Relaxed structures: Fm-3m HoAs(100) on Pbcn Mo2C(111)

9 cells of HoAs(100) on 3 of Mo2C(111), with [011] along [2-1-1]; the film is strained by +3.5% and −4.8% in the plane and +0.5% along its normal. The learned potential PET-MAD placed the film on the substrate, for up to three pairs of terminations. DFT then relaxed up to 6 Å on each side of the interface, with the rest of the substrate held and the rest of the film rigid, and the same atoms of each slab alone.

The interface (36 As, 48 C, 36 Ho and 96 Mo atoms), relaxed in r2SCAN+rVV10:
216
Lattice="-10.1996 6.985 0 -10.8865 -6.985 0 0 0 35.84" pbc="T T F"
C -10.864 -6.792 7.008
Mo -11.057 -4.671 6.998
C -14.035 0.193 7.008
C -7.006 0.193 7.008
Mo -14.228 2.314 6.998
Mo -7.199 2.314 6.998
C -12.375 -3.131 7.139
C -5.346 -3.131 7.139
C -8.517 3.854 7.139
Mo -18.976 0.304 7.173
Mo -11.947 0.304 7.173
Mo -4.919 0.304 7.173
Mo -16.036 0.101 7.607
Mo -9.007 0.101 7.607
Mo -1.979 0.101 7.607
C -15.918 -1.97 7.818
C -8.889 -1.97 7.818
Mo -13.835 -1.793 7.774
Mo -6.807 -1.793 7.774
C -17.541 1.608 7.752
C -10.513 1.608 7.752
C -3.484 1.608 7.752
C -12.06 5.015 7.818
Mo -9.978 5.192 7.774
Mo -17.987 -1.957 8.148
Mo -10.959 -1.957 8.148
Mo -3.93 -1.957 8.148
Mo -8.812 -3.999 8.341
Mo -11.982 2.986 8.341
Mo -4.954 2.986 8.341
Mo -12.943 -4.296 8.85
Mo -16.114 2.689 8.85
Mo -9.085 2.689 8.85
Mo -10.668 -6.161 9.171
Mo -13.839 0.824 9.171
Mo -6.811 0.824 9.171
Mo -17.988 0.556 9.688
Mo -10.959 0.556 9.688
Mo -3.93 0.556 9.688
Mo -15.786 -1.379 9.963
Mo -8.758 -1.379 9.963
Mo -11.928 5.606 9.963
C -9.233 -4.971 10.143
C -12.404 2.014 10.143
C -5.375 2.014 10.143
C -17.864 -1.52 10.161
C -10.835 -1.52 10.161
C -3.806 -1.52 10.161
Mo -12.927 -1.68 10.349
Mo -5.898 -1.68 10.349
Mo -9.069 5.305 10.349
Mo -10.673 -3.552 10.73
Mo -13.844 3.433 10.73
Mo -6.815 3.433 10.73
C -12.75 -3.706 10.9
C -14.333 -0.195 10.931
C -7.304 -0.195 10.931
C -15.921 3.279 10.9
C -8.892 3.279 10.9
C -10.475 6.79 10.931
Mo -14.823 -3.803 11.145
Mo -7.794 -3.803 11.145
Mo -10.965 3.182 11.145
Mo -12.615 -5.736 11.421
Mo -15.786 1.249 11.421
Mo -8.757 1.249 11.421
Mo -9.698 -6.048 11.909
Mo -12.869 0.937 11.909
Mo -5.84 0.937 11.909
Mo -17.73 -0.916 12.17
Mo -10.701 -0.916 12.17
Mo -3.672 -0.916 12.17
Mo -14.805 -1.226 12.711
Mo -7.768 -1.214 12.709
Mo -10.946 5.771 12.717
Mo -12.633 -3.167 12.94
Mo -5.59 -3.163 12.942
Mo -8.777 3.817 12.936
C -14.707 -3.285 13.196
C -7.67 -3.278 13.175
C -16.28 0.196 13.195
C -9.235 0.217 13.174
C -2.227 0.199 13.196
C -10.857 3.7 13.163
Mo -9.753 -3.409 13.348
Mo -12.939 3.554 13.378
Mo -5.904 3.559 13.366
Mo -17.692 1.677 13.711
Mo -10.66 1.677 13.736
Mo -3.643 1.676 13.75
C -9.588 -5.436 13.93
C -18.214 -1.939 13.903
C -11.194 -1.944 13.908
C -4.158 -1.936 13.923
C -12.751 1.52 13.944
C -5.715 1.54 13.992
Mo -11.678 -5.59 14.16
Mo -14.839 1.382 14.162
Mo -7.802 1.413 14.176
Mo -12.682 -0.553 14.417
Mo -19.685 -0.52 14.388
Mo -5.628 -0.531 14.445
Mo -9.712 -0.855 14.932
Mo -16.743 -0.866 14.988
Mo -2.683 -0.857 14.998
Mo -14.636 -2.677 15.24
Mo -7.522 -2.641 15.197
Mo -10.741 4.286 15.197
Mo -7.807 4.026 15.624
Mo -11.623 -2.968 15.675
Mo -14.809 4.013 15.66
Mo -9.369 -4.899 15.932
Mo -12.532 1.999 15.976
Mo -5.533 2.053 16.035
C -11.539 -5.014 16.169
C -13.122 -1.548 16.224
C -14.666 1.903 16.172
C -7.634 1.94 16.233
C -9.271 5.488 16.175
C -6.035 -1.536 16.28
Mo -16.777 1.799 16.348
Mo -9.748 1.76 16.354
Mo -2.795 1.757 16.393
Mo -0.549 -0.032 16.601
Mo -14.632 -0.106 16.664
Mo -7.54 -0.074 16.666
C -8.029 -3.758 17.039
C -9.554 -0.189 16.999
Mo -11.62 -0.354 17.134
Mo -18.747 -0.244 17.107
C -11.181 3.076 17.108
C -15.098 -3.784 17.209
C -2.565 -0.216 17.168
C -16.687 -0.126 17.154
Mo -4.63 -0.332 17.299
Mo -9.508 -2.309 17.352
Mo -16.494 -2.251 17.518
Mo -12.531 4.631 17.457
Mo -13.415 -2.841 17.77
Mo -9.747 4.362 17.764
Mo -6.465 -2.798 17.851
Mo -14.395 2.744 17.97
Mo -7.599 2.974 18.015
Mo -11.252 -4.362 18.05
As -9.525 -6.045 19.347
Ho -1.799 0.418 19.606
Ho -16.73 1.236 19.647
Ho -10.935 2.049 19.627
As -10.419 -0.742 19.688
Ho -7.446 -0.254 19.903
As -4.592 0.141 19.928
Ho -4.834 2.848 19.91
As -11.233 4.791 19.907
As -12.739 -3.738 20.093
As -16.203 -1.437 20.067
Ho -13.36 -0.96 20.137
As -13.815 1.744 20.184
Ho -8.155 5.241 20.192
Ho -9.654 -3.35 20.296
As -6.874 -2.976 20.305
Ho -4.041 -2.506 20.284
As -7.842 2.441 20.343
As -1.517 0.507 22.818
As -10.835 2.056 22.832
Ho -16.256 -1.42 22.912
Ho -10.379 -0.628 22.911
As -7.449 -0.268 22.911
Ho -4.476 0.151 22.904
As -16.753 1.276 22.877
As -4.911 2.845 22.903
Ho -11.265 4.78 22.905
Ho -12.871 -3.78 22.953
As -9.926 -3.375 23.017
Ho -6.945 -2.98 23.019
As -13.306 -1.039 22.956
Ho -19.671 0.891 22.979
Ho -13.777 1.684 22.987
Ho -7.891 2.437 23.036
As -14.196 4.419 23.041
As -8.344 5.18 22.982
As -12.869 -3.754 25.803
Ho -9.92 -3.367 25.834
As -6.974 -2.978 25.803
As -16.269 -1.425 25.803
Ho -13.32 -1.039 25.834
As -10.374 -0.649 25.803
Ho -7.424 -0.263 25.834
As -4.478 0.127 25.803
Ho -1.529 0.513 25.834
As -19.669 0.903 25.803
Ho -16.72 1.289 25.834
As -13.774 1.679 25.803
Ho -10.824 2.065 25.834
As -7.878 2.455 25.803
Ho -4.929 2.841 25.834
Ho -14.224 4.394 25.834
As -11.278 4.783 25.803
Ho -8.329 5.17 25.834
Ho -12.871 -3.753 28.636
Ho -6.976 -2.977 28.636
Ho -16.271 -1.425 28.636
Ho -10.375 -0.649 28.636
Ho -4.48 0.127 28.636
Ho -19.671 0.903 28.636
Ho -13.775 1.679 28.636
Ho -7.88 2.455 28.636
Ho -11.28 4.784 28.636
As -9.921 -3.365 28.792
As -13.321 -1.037 28.792
As -7.425 -0.26 28.792
As -1.53 0.516 28.792
As -16.721 1.292 28.792
As -10.825 2.068 28.792
As -4.93 2.844 28.792
As -14.225 4.396 28.792
As -8.33 5.172 28.792

The strained slab of Fm-3m HoAs(100) alone (36 As and 36 Ho atoms), relaxed in r2SCAN+rVV10:
72
Lattice="-10.1996 6.985 0 -10.8865 -6.985 0 0 0 22.4" pbc="T T F"
As -12.802 -3.826 6.816
As -6.907 -3.05 6.816
As -16.202 -1.498 6.816
As -10.307 -0.721 6.816
As -4.411 0.055 6.816
As -19.602 0.831 6.816
As -13.707 1.607 6.816
As -7.811 2.383 6.816
As -11.211 4.711 6.816
Ho -9.856 -3.438 6.992
Ho -13.255 -1.11 6.992
Ho -7.36 -0.334 6.992
Ho -1.465 0.443 6.992
Ho -16.655 1.219 6.992
Ho -10.76 1.995 6.992
Ho -4.864 2.771 6.992
Ho -14.16 4.323 6.992
Ho -8.264 5.099 6.992
Ho -12.802 -3.828 9.75
As -9.854 -3.44 9.795
Ho -6.906 -3.052 9.75
Ho -16.202 -1.5 9.75
As -13.254 -1.111 9.795
Ho -10.306 -0.723 9.75
As -7.359 -0.335 9.795
Ho -4.411 0.053 9.75
As -1.463 0.441 9.795
Ho -19.602 0.829 9.75
As -16.654 1.217 9.795
Ho -13.706 1.605 9.75
As -10.759 1.993 9.795
Ho -7.811 2.381 9.75
As -4.863 2.769 9.795
As -14.159 4.321 9.795
Ho -11.211 4.709 9.75
As -8.263 5.097 9.795
As -12.802 -3.83 12.639
As -6.906 -3.054 12.639
As -16.202 -1.501 12.639
As -10.306 -0.725 12.639
As -4.411 0.051 12.639
As -19.602 0.827 12.639
As -13.706 1.603 12.639
As -7.811 2.379 12.639
As -11.211 4.707 12.639
Ho -9.852 -3.443 12.67
Ho -13.252 -1.115 12.67
Ho -7.357 -0.339 12.67
Ho -1.461 0.437 12.67
Ho -16.652 1.213 12.67
Ho -10.757 1.989 12.67
Ho -4.861 2.765 12.67
Ho -14.157 4.318 12.67
Ho -8.261 5.094 12.67
Ho -12.803 -3.83 15.472
Ho -6.908 -3.053 15.472
Ho -16.203 -1.501 15.472
Ho -10.308 -0.725 15.472
Ho -4.412 0.051 15.472
Ho -19.603 0.827 15.472
Ho -13.708 1.603 15.472
Ho -7.812 2.379 15.472
Ho -11.212 4.708 15.472
As -9.854 -3.441 15.628
As -13.253 -1.113 15.628
As -7.358 -0.337 15.628
As -1.463 0.44 15.628
As -16.653 1.216 15.628
As -10.758 1.992 15.628
As -4.862 2.768 15.628
As -14.158 4.32 15.628
As -8.262 5.096 15.628

The interface (36 As, 48 C, 36 Ho and 96 Mo atoms), relaxed in r2SCAN+rVV10:
216
Lattice="-10.1996 6.985 0 -10.8865 -6.985 0 0 0 35.84" pbc="T T F"
Mo -16.117 -2.915 6.906
Mo -9.089 -2.915 6.906
Mo -12.259 4.07 6.906
Mo -13.969 -4.198 7.192
Mo -6.94 -4.198 7.192
Mo -10.111 2.786 7.192
Mo -10.918 -4.613 7.661
Mo -14.089 2.372 7.661
Mo -7.06 2.372 7.661
C -10.834 -6.721 7.789
C -12.392 -3.13 7.804
C -5.363 -3.13 7.804
C -14.005 0.263 7.789
C -6.976 0.263 7.789
C -8.534 3.855 7.804
Mo -18.991 0.374 7.952
Mo -11.962 0.374 7.952
Mo -4.934 0.374 7.952
Mo -16.009 0.156 8.327
Mo -8.981 0.156 8.327
Mo -1.952 0.156 8.327
Mo -13.831 -1.723 8.479
Mo -6.802 -1.723 8.479
Mo -9.973 5.262 8.479
C -15.961 -1.887 8.647
C -8.932 -1.887 8.647
C -12.103 5.098 8.647
C -17.505 1.587 8.747
C -10.476 1.587 8.747
C -3.447 1.587 8.747
Mo -18.073 -1.969 8.911
Mo -11.045 -1.969 8.911
Mo -4.016 -1.969 8.911
Mo -8.781 -3.953 9.254
Mo -11.952 3.032 9.254
Mo -4.923 3.032 9.254
Mo -12.844 -4.261 9.732
Mo -16.015 2.724 9.732
Mo -8.986 2.724 9.732
Mo -10.681 -6.122 9.985
Mo -13.851 0.863 9.985
Mo -6.823 0.863 9.985
Mo -17.986 0.551 10.522
Mo -10.957 0.551 10.522
Mo -3.928 0.551 10.522
Mo -15.783 -1.357 10.725
Mo -8.755 -1.357 10.725
Mo -11.926 5.628 10.725
C -9.25 -4.996 11.019
C -17.861 -1.521 10.964
C -10.833 -1.521 10.964
C -3.804 -1.521 10.964
C -12.421 1.989 11.019
C -5.392 1.989 11.019
Mo -12.918 -1.659 11.156
Mo -5.89 -1.659 11.156
Mo -9.061 5.326 11.156
Mo -10.678 -3.53 11.555
Mo -13.849 3.455 11.555
Mo -6.821 3.455 11.555
C -12.755 -3.683 11.749
C -14.335 -0.192 11.739
C -7.306 -0.192 11.739
C -15.926 3.302 11.749
C -8.897 3.302 11.749
C -10.477 6.793 11.739
Mo -14.825 -3.809 11.988
Mo -7.796 -3.809 11.988
Mo -10.967 3.176 11.988
Mo -12.63 -5.75 12.221
Mo -15.801 1.235 12.221
Mo -8.772 1.235 12.221
Mo -9.698 -6.048 12.736
Mo -12.869 0.937 12.736
Mo -5.84 0.937 12.736
Mo -17.713 -0.909 13.003
Mo -10.695 -0.899 12.998
Mo -3.689 -0.914 13.006
Mo -14.814 -1.215 13.51
Mo -7.787 -1.215 13.52
Mo -10.964 5.762 13.468
Mo -12.607 -3.16 13.774
Mo -5.583 -3.161 13.797
Mo -8.737 3.832 13.777
C -14.689 -3.281 14.02
C -16.259 0.231 13.994
C -2.216 0.229 13.969
C -9.239 0.25 13.981
C -10.834 3.717 14.002
C -7.663 -3.261 14.051
Mo -9.738 -3.398 14.173
Mo -12.934 3.58 14.165
Mo -5.88 3.577 14.2
Mo -17.702 1.704 14.553
Mo -10.686 1.696 14.562
Mo -3.642 1.687 14.561
C -12.807 1.554 14.749
C -9.573 -5.434 14.752
C -18.177 -1.961 14.772
C -4.168 -1.975 14.798
C -11.166 -1.942 14.751
C -5.726 1.526 14.77
Mo -11.644 -5.557 14.965
Mo -7.813 1.426 15.013
Mo -14.893 1.439 15.061
Mo -19.649 -0.548 15.22
Mo -12.64 -0.528 15.243
Mo -5.654 -0.578 15.276
Mo -2.63 -0.854 15.708
Mo -16.759 -0.741 15.8
Mo -9.717 -0.749 15.761
Mo -10.626 4.419 15.983
Mo -14.502 -2.69 16.069
Mo -7.488 -2.655 16.102
Mo -11.583 -2.951 16.511
Mo -4.641 -2.967 16.608
Mo -7.719 4.045 16.561
Mo -12.652 2.055 16.741
Mo -9.389 -4.957 16.764
Mo -5.547 2.015 16.776
C -11.459 -4.961 17.025
C -13.072 -1.607 17.098
C -7.643 2.051 17.137
C -9.222 5.412 17.12
C -6.118 -1.551 17.232
Mo -2.646 1.772 17.234
Mo -9.749 1.871 17.154
C -14.702 2.007 17.211
Mo -0.458 -0.014 17.386
Mo -14.53 -0.059 17.462
Mo -7.558 0.012 17.512
Mo -16.801 1.858 17.491
C -11.199 3.266 17.633
Mo -4.488 -0.347 17.705
Mo -11.751 -0.164 17.728
C -2.433 -0.244 17.781
C -9.64 -0.12 17.849
C -14.924 -3.894 17.856
C -8.145 -3.704 17.918
Mo -16.353 -2.43 17.932
Mo -18.676 -0.348 17.862
C -16.579 -0.288 17.901
Mo -9.528 -2.242 18.049
Mo -12.636 4.625 18.073
Ho -13.175 -2.737 19.38
Ho -6.824 -1.981 19.75
As -10.787 3.198 19.689
As -13.255 -0.015 19.922
Ho -13.941 2.629 19.867
As -12.312 -5.336 20.004
Ho -9.35 -4.939 20.024
Ho -7.839 3.535 19.956
As -3.944 -1.483 20.081
As -7.286 0.776 20.111
Ho -4.434 1.381 20.117
Ho -10.077 0.397 20.198
As -16.681 2.361 20.166
As -19.166 -0.711 20.304
Ho -16.301 -0.285 20.284
Ho -11.147 5.973 20.335
As -15.943 -2.95 20.378
As -10.109 -2.328 20.385
As -6.929 -1.896 22.944
As -13.721 2.76 22.908
Ho -12.377 -5.339 22.99
As -9.431 -4.996 23.007
As -12.85 -2.663 22.972
Ho -4.021 -1.514 22.986
Ho -13.281 0.035 22.978
As -10.351 0.449 23.024
Ho -7.362 0.815 22.969
As -4.428 1.217 23.007
Ho -16.689 2.394 23.017
As -7.886 3.524 22.969
Ho -15.762 -3.045 23.094
Ho -9.892 -2.286 23.093
Ho -19.167 -0.725 23.066
As -16.21 -0.321 23.101
Ho -10.804 3.146 23.054
As -11.255 5.869 23.07
As -12.383 -5.382 25.874
Ho -9.434 -4.996 25.905
As -15.783 -3.054 25.874
Ho -12.834 -2.668 25.905
As -9.888 -2.278 25.874
Ho -6.938 -1.892 25.905
As -3.992 -1.502 25.874
As -19.183 -0.726 25.874
Ho -16.233 -0.339 25.905
As -13.287 0.05 25.874
Ho -10.338 0.437 25.905
As -7.392 0.826 25.874
Ho -4.443 1.213 25.905
As -16.687 2.379 25.874
Ho -13.738 2.765 25.905
As -10.792 3.155 25.874
Ho -7.843 3.541 25.905
Ho -11.242 5.869 25.905
Ho -12.385 -5.382 28.707
Ho -15.785 -3.054 28.707
Ho -9.889 -2.278 28.707
Ho -3.994 -1.502 28.707
Ho -19.185 -0.726 28.707
Ho -13.289 0.051 28.707
Ho -7.394 0.827 28.707
Ho -16.689 2.379 28.707
Ho -10.794 3.155 28.707
As -9.435 -4.994 28.863
As -12.835 -2.665 28.863
As -6.939 -1.889 28.863
As -16.235 -0.337 28.863
As -10.339 0.439 28.863
As -4.444 1.215 28.863
As -13.739 2.767 28.863
As -7.844 3.544 28.863
As -11.243 5.872 28.863

The interface (36 As, 48 C, 36 Ho and 96 Mo atoms), relaxed in r2SCAN+rVV10:
216
Lattice="-10.1996 6.985 0 -10.8865 -6.985 0 0 0 35.84" pbc="T T F"
Mo -13.789 -4.394 6.873
Mo -16.96 2.591 6.873
Mo -9.931 2.591 6.873
Mo -11.031 -4.753 7.392
Mo -14.202 2.232 7.392
Mo -7.173 2.232 7.392
C -10.811 -6.85 7.48
C -12.362 -3.121 7.495
C -5.333 -3.121 7.495
C -13.982 0.135 7.48
C -6.953 0.135 7.48
C -8.504 3.864 7.495
Mo -18.981 0.344 7.615
Mo -11.952 0.344 7.615
Mo -4.923 0.344 7.615
Mo -16.005 0.103 8.007
Mo -8.976 0.103 8.007
Mo -1.948 0.103 8.007
Mo -13.882 -1.824 8.197
Mo -6.853 -1.824 8.197
Mo -10.024 5.161 8.197
C -15.959 -1.942 8.266
C -8.93 -1.942 8.266
C -12.101 5.043 8.266
C -17.513 1.562 8.448
C -10.484 1.562 8.448
C -3.456 1.562 8.448
Mo -18.002 -2.022 8.596
Mo -10.973 -2.022 8.596
Mo -3.945 -2.022 8.596
Mo -8.825 -3.956 8.807
Mo -11.995 3.029 8.807
Mo -4.967 3.029 8.807
Mo -12.835 -4.281 9.411
Mo -16.005 2.704 9.411
Mo -8.977 2.704 9.411
Mo -10.659 -6.143 9.646
Mo -13.83 0.842 9.646
Mo -6.802 0.842 9.646
Mo -17.998 0.539 10.193
Mo -10.969 0.539 10.193
Mo -3.941 0.539 10.193
Mo -15.785 -1.382 10.428
Mo -8.756 -1.382 10.428
Mo -11.927 5.603 10.428
C -9.232 -4.967 10.632
C -17.863 -1.529 10.628
C -10.834 -1.529 10.628
C -3.805 -1.529 10.628
C -12.403 2.018 10.632
C -5.374 2.018 10.632
Mo -12.92 -1.665 10.827
Mo -5.891 -1.665 10.827
Mo -9.062 5.32 10.827
Mo -10.673 -3.546 11.204
Mo -13.844 3.439 11.204
Mo -6.815 3.439 11.204
C -12.753 -3.684 11.425
C -14.337 -0.193 11.406
C -7.309 -0.193 11.406
C -15.924 3.301 11.425
C -8.896 3.301 11.425
C -10.479 6.792 11.406
Mo -14.832 -3.8 11.635
Mo -7.804 -3.8 11.635
Mo -10.975 3.185 11.635
Mo -12.618 -5.741 11.902
Mo -15.789 1.244 11.902
Mo -8.76 1.244 11.902
Mo -9.698 -6.048 12.395
Mo -12.869 0.937 12.395
Mo -5.84 0.937 12.395
Mo -17.73 -0.916 12.656
Mo -10.701 -0.916 12.656
Mo -3.672 -0.916 12.656
Mo -14.812 -1.202 13.166
Mo -7.763 -1.215 13.18
Mo -10.944 5.778 13.172
Mo -12.596 -3.148 13.437
Mo -5.571 -3.129 13.444
Mo -8.739 3.853 13.435
C -14.691 -3.274 13.647
C -9.235 0.218 13.648
C -2.209 0.232 13.647
C -7.668 -3.287 13.658
C -16.271 0.219 13.661
C -10.836 3.72 13.65
Mo -9.746 -3.419 13.844
Mo -12.926 3.587 13.826
Mo -5.884 3.587 13.855
Mo -17.687 1.69 14.235
Mo -10.663 1.699 14.191
Mo -3.632 1.692 14.23
C -9.567 -5.451 14.42
C -12.762 1.563 14.402
C -18.197 -1.97 14.462
C -11.159 -1.983 14.451
C -4.151 -1.958 14.459
C -5.706 1.558 14.463
Mo -11.648 -5.574 14.65
Mo -7.787 1.412 14.636
Mo -14.851 1.439 14.659
Mo -19.66 -0.54 14.908
Mo -12.604 -0.507 14.85
Mo -5.617 -0.519 14.928
Mo -9.693 -0.802 15.426
Mo -2.7 -0.784 15.44
Mo -16.732 -0.801 15.461
Mo -7.596 -2.672 15.686
Mo -14.554 -2.616 15.654
Mo -10.737 4.393 15.65
Mo -11.581 -2.944 16.277
Mo -14.778 4.035 16.264
Mo -7.715 4.026 16.296
Mo -9.447 -4.981 16.447
Mo -12.624 2.102 16.403
Mo -5.587 2.066 16.492
C -13.07 -1.483 16.599
Mo -13.541 -5.115 16.749
C -11.483 -4.98 16.733
C -6.106 -1.552 16.72
Mo -9.732 1.864 16.744
C -7.657 2.007 16.698
C -9.249 5.488 16.705
C -14.665 2.012 16.764
Mo -16.73 1.804 16.894
Mo -14.543 -0.021 17.099
Mo -7.541 -0.021 17.128
Mo -0.523 -0.005 17.224
C -14.956 -3.843 17.487
Mo -11.659 -0.262 17.53
C -9.608 -0.09 17.546
C -2.617 -0.021 17.49
C -11.31 3.163 17.537
C -8.149 -3.947 17.565
Mo -18.617 -0.379 17.644
C -16.561 -0.19 17.61
Mo -16.376 -2.343 17.673
Mo -9.424 -2.257 17.726
Mo -12.638 4.815 17.674
Mo -4.68 -0.432 17.783
Mo -9.751 4.187 18.192
Mo -6.753 -2.699 18.253
Mo -13.673 -2.416 18.313
As -6.439 0.955 19.439
As -12.75 -0.126 19.838
Ho -8.624 -4.887 19.934
Ho -9.383 0.519 19.906
As -11.511 -5.321 19.984
Ho -15.819 -0.139 20.034
Ho -3.457 1.504 19.958
Ho -12.898 2.718 19.953
As -3.161 -1.399 20.078
As -15.87 2.662 20.06
As -15.32 -2.846 20.21
Ho -11.486 -2.6 20.236
As -8.654 -2.131 20.212
As -18.619 -0.635 20.224
Ho -7.19 3.622 20.206
As -10.027 3.171 20.439
Ho -10.541 5.98 20.395
Ho -5.858 -1.535 20.6
As -3.677 1.318 22.928
Ho -11.576 -5.286 23.029
As -8.646 -4.896 23.004
Ho -15.029 -2.943 23.048
As -12.03 -2.576 23.02
As -15.459 -0.221 22.993
Ho -12.525 0.129 22.992
As -9.546 0.513 22.974
Ho -15.911 2.472 23.021
As -12.968 2.837 22.958
Ho -9.06 -2.184 23.077
Ho -3.159 -1.405 23.076
Ho -18.416 -0.611 23.053
Ho -6.616 0.947 23.137
Ho -10.032 3.208 23.149
As -7.066 3.634 23.051
As -10.474 5.959 23.148
As -6.131 -1.774 23.228
As -11.6 -5.285 25.912
Ho -8.651 -4.898 25.943
As -15 -2.956 25.912
Ho -12.051 -2.57 25.943
As -9.105 -2.18 25.912
Ho -6.155 -1.794 25.943
As -3.209 -1.404 25.912
As -18.4 -0.628 25.912
Ho -15.451 -0.242 25.943
As -12.505 0.148 25.912
Ho -9.555 0.534 25.943
As -6.609 0.924 25.912
Ho -3.66 1.31 25.943
As -15.905 2.476 25.912
Ho -12.955 2.863 25.943
As -10.009 3.252 25.912
Ho -7.06 3.639 25.943
Ho -10.46 5.967 25.943
Ho -11.602 -5.284 28.745
Ho -15.002 -2.956 28.745
Ho -9.107 -2.18 28.745
Ho -3.211 -1.404 28.745
Ho -18.402 -0.628 28.745
Ho -12.506 0.148 28.745
Ho -6.611 0.924 28.745
Ho -15.906 2.477 28.745
Ho -10.011 3.253 28.745
As -8.652 -4.896 28.901
As -12.052 -2.568 28.901
As -6.157 -1.792 28.901
As -15.452 -0.239 28.901
As -9.556 0.537 28.901
As -3.661 1.313 28.901
As -12.956 2.865 28.901
As -7.061 3.641 28.901
As -10.461 5.97 28.901
